Relaxed structures: P2/c MgWO4(110) on Fd-3m C(110)

1 cell of MgWO4(110) on 4 of C(110), with [001] along [1-10]; the film is strained by +2.6% and −2.8% in the plane and +0.7% along its normal. The learned potential PET-MAD placed the film on the substrate, for up to three pairs of terminations. DFT then relaxed up to 6 Å on each side of the interface, with the rest of the substrate held and the rest of the film rigid, and the same atoms of each slab alone.

The slab of Fd-3m C(110) alone (88 C and 8 H atoms), relaxed in r2SCAN+rVV10:
96
Lattice="5.0329 0 0 0 7.1176 0 0 0 26.88" pbc="T T F"
H 2.515 1.197 6.794
H 5.032 1.197 6.794
H 1.258 3.25 6.795
H 3.774 3.25 6.795
H 2.515 4.755 6.794
H 5.032 4.755 6.794
H 1.258 6.809 6.795
H 3.774 6.809 6.795
C 0 1.797 7.705
C 2.516 1.797 7.705
C 1.258 2.65 7.706
C 3.775 2.65 7.706
C 0 5.356 7.705
C 2.516 5.356 7.705
C 1.258 6.209 7.706
C 3.775 6.209 7.706
C 1.258 0.003 8.934
C 3.774 0.003 8.934
C 0 0.886 8.934
C 2.516 0.886 8.934
C 1.258 3.561 8.934
C 3.774 3.561 8.934
C 0 4.444 8.934
C 2.516 4.444 8.934
C 0 1.778 10.19
C 2.517 1.778 10.19
C 1.258 2.669 10.19
C 3.774 2.669 10.19
C 0 5.337 10.19
C 2.517 5.337 10.19
C 1.258 6.228 10.19
C 3.774 6.228 10.19
C 1.258 0 11.444
C 3.775 0 11.444
C 0 0.89 11.444
C 2.517 0.89 11.444
C 1.258 3.559 11.444
C 3.775 3.559 11.444
C 0 4.449 11.444
C 2.517 4.449 11.444
C 0 1.779 12.703
C 2.517 1.779 12.703
C 1.258 2.669 12.703
C 3.775 2.669 12.703
C 0 5.338 12.703
C 2.517 5.338 12.703
C 1.258 6.228 12.703
C 3.775 6.228 12.703
C 1.258 0 13.961
C 3.775 0 13.961
C 0 0.89 13.961
C 2.517 0.89 13.961
C 1.258 3.559 13.961
C 3.775 3.559 13.961
C 0 4.449 13.961
C 2.517 4.449 13.961
C 0 1.779 15.219
C 2.517 1.779 15.219
C 1.258 2.669 15.219
C 3.775 2.669 15.219
C 0 5.338 15.219
C 2.517 5.338 15.219
C 1.258 6.228 15.219
C 3.775 6.228 15.219
C 1.258 0 16.477
C 3.775 0 16.477
C 0 0.89 16.477
C 2.517 0.89 16.477
C 1.258 3.559 16.477
C 3.775 3.559 16.477
C 0 4.449 16.477
C 2.517 4.449 16.477
C 0.001 1.785 17.73
C 2.518 1.785 17.729
C 1.259 2.667 17.734
C 3.775 2.667 17.733
C 2.516 5.344 17.729
C 5.032 5.344 17.729
C 1.258 6.226 17.734
C 3.774 6.227 17.734
C 1.259 0.041 19.024
C 3.775 0.042 19.023
C 0 0.86 19.023
C 2.517 0.861 19.024
C 1.259 3.601 19.023
C 3.776 3.6 19.022
C 0 4.42 19.024
C 2.518 4.419 19.024
C 0.001 1.892 20.079
C 2.517 1.892 20.081
C 1.259 2.571 20.081
C 3.775 2.571 20.08
C 2.517 5.45 20.081
C 0 5.45 20.081
C 1.259 6.129 20.082
C 3.775 6.129 20.081

The strained slab of P2/c MgWO4(110) alone (12 Mg, 48 O and 12 W atoms), relaxed in r2SCAN+rVV10:
72
Lattice="5.0329 0 0 0 7.1176 0 0 0 35.84" pbc="T T F"
O 1.446 5.167 7.017
O 0.9 1.185 7.096
Mg 1.153 3.166 7.686
W 1.452 6.761 7.856
O 3.111 0.021 8.274
O 4.439 3.792 8.344
O 2.17 2.825 9.437
O 0.572 6.465 9.387
W 3.77 3.698 9.968
Mg 3.835 0.095 10.12
O 4.704 1.884 10.306
O 3.042 5.313 10.267
O 0.335 4.079 11.034
O 2.043 0.665 11.111
Mg 1.308 5.831 11.281
W 1.248 2.254 11.376
O 2.818 3.158 11.851
O 4.576 6.721 12.007
O 0.515 2.096 12.996
O 2.234 5.691 13.114
W 3.81 6.589 13.609
Mg 3.788 2.996 13.686
O 3.044 1.069 13.887
O 4.733 4.762 13.914
O 2.05 3.516 14.713
O 0.362 6.936 14.69
Mg 1.305 1.587 14.917
W 1.28 5.111 14.996
O 2.86 6.01 15.486
O 4.579 2.483 15.611
O 0.537 4.976 16.615
O 2.256 1.453 16.733
W 3.832 2.351 17.229
Mg 3.809 5.875 17.305
O 4.755 0.524 17.533
O 3.066 3.949 17.506
O 0.383 2.698 18.309
O 2.071 6.396 18.332
Mg 1.327 4.466 18.536
W 1.302 0.873 18.616
O 2.881 1.772 19.105
O 4.601 5.362 19.23
O 0.558 0.737 20.234
O 2.278 4.333 20.352
W 3.853 5.23 20.848
Mg 3.831 1.637 20.924
O 3.087 6.828 21.125
O 4.777 3.403 21.153
O 0.405 5.577 21.928
O 2.093 2.158 21.952
Mg 1.349 0.228 22.155
W 1.324 3.752 22.235
O 2.903 4.651 22.724
O 4.623 1.124 22.849
O 0.562 3.618 23.839
O 2.316 0.068 23.989
W 3.885 0.961 24.464
Mg 3.829 4.504 24.565
O 3.097 2.553 24.735
O 4.794 6.261 24.822
O 0.434 1.33 25.54
O 2.092 5.029 25.573
Mg 1.302 3.126 25.721
W 1.366 6.643 25.888
O 2.965 0.392 26.416
O 4.562 3.87 26.451
O 0.704 6.544 27.511
O 2.015 3.203 27.574
W 3.677 3.579 27.982
Mg 3.986 0.056 28.146
O 4.219 2.032 28.736
O 3.679 5.181 28.802

The strained slab of P2/c MgWO4(110) alone (12 Mg, 48 O and 12 W atoms), relaxed in r2SCAN+rVV10:
72
Lattice="5.0329 0 0 0 7.1176 0 0 0 38.4" pbc="T T F"
O 0.118 4.434 7.681
O 2.973 3.222 8.936
W 4.495 4.178 9.221
O 3.789 5.871 9.611
O 0.355 2.353 9.656
Mg 4.363 0.68 9.797
O 1.093 4.544 10.388
O 2.557 1.048 10.466
W 1.967 2.782 10.757
Mg 2.128 6.178 10.835
O 3.502 3.599 11.36
O 0.267 0.01 11.47
O 1.227 2.572 12.387
O 3.005 6.112 12.612
Mg 4.532 3.443 13.106
W 4.577 7.024 13.104
O 3.808 1.507 13.343
O 0.473 5.19 13.388
O 1.122 0.257 14.16
O 2.81 3.955 14.184
Mg 2.066 2.025 14.387
W 2.041 5.55 14.467
O 3.62 6.448 14.957
O 0.307 2.921 15.082
O 1.297 5.414 16.085
O 3.017 1.891 16.204
W 4.592 2.789 16.699
Mg 4.57 6.313 16.776
O 0.482 0.962 17.004
O 3.826 4.387 16.976
O 1.144 3.136 17.779
O 2.832 6.834 17.803
Mg 2.087 4.904 18.006
W 2.062 1.311 18.086
O 3.642 2.21 18.576
O 0.329 5.8 18.701
O 1.319 1.176 19.705
O 3.038 4.771 19.823
W 4.614 5.669 20.318
Mg 4.592 2.075 20.395
O 3.848 0.148 20.595
O 0.504 3.841 20.623
O 2.854 2.596 21.422
O 1.166 6.015 21.398
Mg 2.109 0.666 21.626
W 2.084 4.191 21.705
O 3.664 5.089 22.195
O 0.35 1.562 22.32
O 1.341 4.055 23.324
O 3.06 0.532 23.442
W 4.636 1.43 23.937
Mg 4.613 4.954 24.014
O 3.87 3.028 24.215
O 0.526 6.721 24.242
O 1.174 1.784 25.011
O 2.873 5.474 25.057
Mg 2.148 3.537 25.286
W 2.101 7.073 25.296
O 3.674 0.868 25.786
O 0.421 4.406 26.012
O 1.377 6.969 26.93
O 3.176 3.384 27.034
Mg 4.55 0.798 27.567
W 4.711 4.197 27.637
O 4.121 5.929 27.935
O 0.553 2.433 28.015
Mg 2.308 6.289 28.585
O 1.287 4.618 28.749
O 2.89 1.097 28.787
W 2.175 2.787 29.184
O 3.695 3.744 29.458
O 1.522 2.524 30.724
